Relaxed structures: Pnma TiSi(110) on Fm-3m GeTe(110)

2 cells of TiSi(110) on 3 of GeTe(110), with [1-10] along [1-1-2]; the film is strained by +3.2% and −2.2% in the plane and −0.1% along its normal. The learned potential PET-MAD placed the film on the substrate, for up to three pairs of terminations. DFT then relaxed up to 6 Å on each side of the interface, with the rest of the substrate held and the rest of the film rigid, and the same atoms of each slab alone.

The interface (33 Ge, 32 Si, 33 Te and 32 Ti atoms), relaxed in r2SCAN+rVV10:
130
Lattice="4.2036 5.9447 0 -8.4071 5.9447 0 0 0 50.4" pbc="T T F"
Te 0.003 2.885 7.678
Te -4.201 8.83 7.678
Te 0.002 8.83 7.678
Ge 0.003 0.172 7.971
Ge -4.2 6.117 7.971
Ge 0.003 6.117 7.971
Ge -2.098 3.04 9.565
Ge 2.106 3.04 9.565
Ge -2.098 8.985 9.565
Te -6.303 5.878 9.807
Te -2.099 5.878 9.807
Te 2.104 5.878 9.807
Te 0 2.919 12.008
Te -4.204 8.864 12.008
Te 0 8.864 12.008
Ge 0.002 0.193 12.091
Ge -4.202 6.138 12.091
Ge 0.002 6.138 12.091
Ge -2.102 2.972 14.044
Ge 2.102 2.972 14.044
Te -6.305 5.945 14.044
Te -2.102 5.945 14.044
Te 2.102 5.945 14.044
Ge -2.102 8.917 14.044
Ge 0 0 16.145
Te -4.204 2.972 16.145
Te 0 2.972 16.145
Ge -4.204 5.945 16.145
Ge 0 5.945 16.145
Te -4.204 8.917 16.145
Ge -2.102 2.972 18.247
Ge 2.102 2.972 18.247
Te -6.305 5.945 18.247
Te -2.102 5.945 18.247
Te 2.102 5.945 18.247
Ge -2.102 8.917 18.247
Ge 0 0 20.349
Te -4.204 2.972 20.349
Te 0 2.972 20.349
Ge -4.204 5.945 20.349
Ge 0 5.945 20.349
Te -4.204 8.917 20.349
Ge -2.102 2.972 22.451
Ge 2.102 2.972 22.451
Te -6.305 5.945 22.451
Te -2.102 5.945 22.451
Te 2.102 5.945 22.451
Ge -2.102 8.917 22.451
Te -0.008 2.925 24.467
Ge -4.024 6.089 24.54
Ge -0.147 0.117 24.577
Te -4.138 2.925 24.607
Te -4.16 8.875 24.58
Ge 0.076 6.039 24.707
Ge -2.044 3.179 26.423
Te -6.387 5.852 26.644
Te -2.076 5.907 26.594
Ge -2.233 9.032 26.599
Te 2.152 5.964 26.657
Ge 1.822 3.309 27.224
Ge -4.394 6.25 28.698
Te -4.266 9.038 28.715
Ge -8.053 6.222 28.776
Te 0.271 8.721 28.781
Te 0.408 4.121 29.463
Ge -2.268 6.697 30.085
Si -1.992 2.762 30.426
Si -6.209 5.826 30.452
Ti -3.851 4.665 30.845
Ti 0.349 1.725 30.85
Ti -4.336 10.539 31.177
Ti -0.207 7.563 31.344
Si 2.322 6.572 31.518
Si -1.886 9.601 31.562
Si -1.505 5.43 31.929
Si -5.732 8.519 31.895
Ti 0.95 4.622 32.327
Ti -3.274 7.62 32.409
Ti -1.763 3.112 32.912
Ti -5.935 6.142 32.93
Si 0.726 2.294 33.267
Si -3.507 5.257 33.278
Si 1.001 7.096 33.532
Si -3.215 10.121 33.511
Ti 3.55 6.194 33.907
Ti -0.653 9.15 33.913
Ti -1.204 6.148 34.434
Ti -5.397 9.118 34.434
Si 1.371 5.162 34.828
Si -2.833 8.16 34.843
Si -2.556 4.101 35.127
Si -6.755 7.083 35.138
Ti -0.117 3.231 35.525
Ti -4.32 6.207 35.532
Ti 1.434 7.658 36.018
Ti -2.769 10.631 36.018
Si -0.332 0.842 36.42
Si -4.535 3.814 36.42
Si -0.045 5.717 36.704
Si -4.249 8.689 36.704
Ti 2.526 4.757 37.107
Ti -1.678 7.73 37.107
Ti -2.217 4.721 37.576
Ti -6.42 7.693 37.576
Si 0.369 3.754 37.981
Si -3.834 6.726 37.981
Si -3.526 2.68 38.259
Si -7.73 5.652 38.259
Ti -1.098 1.827 38.702
Ti -5.301 4.799 38.702
Ti 0.451 6.249 39.175
Ti -3.752 9.222 39.175
Si 2.918 5.362 39.536
Si -1.286 8.334 39.536
Si -1.031 4.305 39.829
Si -5.235 7.277 39.829
Ti 1.551 3.354 40.222
Ti -2.653 6.327 40.222
Ti -3.211 3.372 40.67
Ti -7.414 6.344 40.67
Si -0.68 2.435 41.301
Si -4.883 5.408 41.301
Si -0.328 7.38 41.607
Si -4.532 10.352 41.607
Ti 2.05 6.346 41.652
Ti -2.154 9.318 41.652
Ti -0.496 4.938 42.171
Ti -4.699 7.911 42.171
Si 1.888 3.865 42.75
Si -2.316 6.837 42.75

The strained slab of Pnma TiSi(110) alone (32 Si and 32 Ti atoms), relaxed in r2SCAN+rVV10:
64
Lattice="4.2036 5.9447 0 -8.4071 5.9447 0 0 0 25.6" pbc="T T F"
Si -2.093 2.654 6.591
Si -6.297 5.626 6.591
Ti 0.327 1.591 7.165
Ti -3.877 4.563 7.165
Si 2.279 6.539 7.718
Ti -0.161 7.631 7.682
Si -1.924 9.511 7.718
Ti -4.364 10.603 7.682
Si -1.564 5.555 8.052
Si -5.767 8.527 8.052
Ti 0.906 4.649 8.664
Ti -3.297 7.622 8.664
Ti -1.694 3.135 9.107
Ti -5.898 6.108 9.107
Si 0.748 2.283 9.512
Si -3.456 5.255 9.512
Si 1.058 7.12 9.801
Si -3.146 10.092 9.801
Ti 3.596 6.173 10.16
Ti -0.607 9.146 10.16
Ti -1.155 6.14 10.65
Ti -5.359 9.112 10.65
Si 1.417 5.175 11.097
Si -2.787 8.147 11.097
Si -2.507 4.097 11.359
Si -6.711 7.069 11.359
Ti -0.076 3.231 11.761
Ti -4.279 6.204 11.761
Ti 1.474 7.659 12.262
Ti -2.73 10.632 12.262
Si -0.292 0.843 12.664
Si -4.496 3.815 12.664
Si -0.006 5.718 12.948
Si -4.209 8.69 12.948
Ti 2.565 4.758 13.351
Ti -1.638 7.731 13.351
Ti -2.177 4.722 13.82
Ti -6.38 7.694 13.82
Si 0.409 3.755 14.225
Si -3.795 6.727 14.225
Si -3.486 2.681 14.503
Si -7.69 5.653 14.503
Ti -1.058 1.827 14.946
Ti -5.262 4.8 14.946
Ti 0.491 6.25 15.419
Ti -3.713 9.223 15.419
Si 2.958 5.363 15.78
Si -1.246 8.335 15.78
Si -0.992 4.306 16.073
Si -5.195 7.278 16.073
Ti 1.59 3.355 16.466
Ti -2.613 6.328 16.466
Ti -3.171 3.373 16.914
Ti -7.375 6.345 16.914
Si -0.64 2.436 17.545
Si -4.844 5.409 17.545
Ti 2.089 6.347 17.896
Si -0.289 7.381 17.851
Ti -2.114 9.319 17.896
Si -4.492 10.353 17.851
Ti -0.456 4.939 18.415
Ti -4.66 7.912 18.415
Si 1.927 3.866 18.994
Si -2.277 6.838 18.994

The strained slab of Pnma TiSi(110) alone (32 Si and 32 Ti atoms), relaxed in r2SCAN+rVV10:
64
Lattice="4.2036 5.9447 0 -8.4071 5.9447 0 0 0 25.6" pbc="T T F"
Ti -1.183 4.232 7.011
Ti -5.387 7.204 7.011
Si 1.323 3.349 7.055
Si -2.881 6.321 7.055
Si -2.445 2.107 7.291
Si -6.649 5.079 7.291
Ti -0.024 1.279 7.898
Ti -4.228 4.251 7.898
Ti 1.534 5.661 8.366
Ti -2.669 8.634 8.366
Si -0.25 7.695 8.484
Si -4.453 10.668 8.484
Si 0.093 3.712 9.055
Si -4.111 6.684 9.055
Ti -1.576 5.709 9.383
Ti -5.78 8.681 9.383
Ti -2.122 2.737 9.882
Ti -6.326 5.71 9.882
Si 0.446 1.753 10.324
Si -3.758 4.726 10.324
Si 0.709 6.676 10.553
Si -3.495 9.649 10.553
Ti 3.157 5.767 10.944
Ti -1.047 8.739 10.944
Ti 0.529 4.267 11.475
Ti -3.674 7.239 11.475
Si -1.25 6.354 11.848
Si -5.453 9.326 11.849
Si -0.958 2.314 12.161
Si -5.162 5.287 12.161
Ti -2.596 4.316 12.556
Ti -6.8 7.289 12.556
Ti 1.073 7.249 13.049
Ti -3.131 10.221 13.049
Si 3.645 6.289 13.452
Si -0.558 9.262 13.452
Si -0.26 5.216 13.72
Si -4.463 8.188 13.72
Ti 2.163 4.344 14.095
Ti -2.041 7.317 14.095
Ti -0.469 2.849 14.641
Ti -4.673 5.821 14.641
Si -2.214 4.924 15.027
Si -6.418 7.896 15.027
Si 2.243 6.879 15.262
Si -1.961 9.851 15.262
Ti -3.57 2.929 15.71
Ti -7.774 5.901 15.71
Ti 0.082 5.877 16.162
Ti -4.122 8.849 16.162
Si 2.621 4.912 16.521
Si -1.583 7.885 16.521
Si -1.227 3.908 17.095
Si -5.431 6.881 17.095
Ti 1.191 2.957 17.202
Ti -3.013 5.929 17.202
Ti -1.467 1.415 17.663
Ti -5.671 4.388 17.663
Si -3.229 3.547 18.29
Si -7.433 6.519 18.29
Si 1.381 5.296 18.514
Si -2.823 8.269 18.514
Ti -0.311 7.372 18.558
Ti -4.515 10.345 18.558
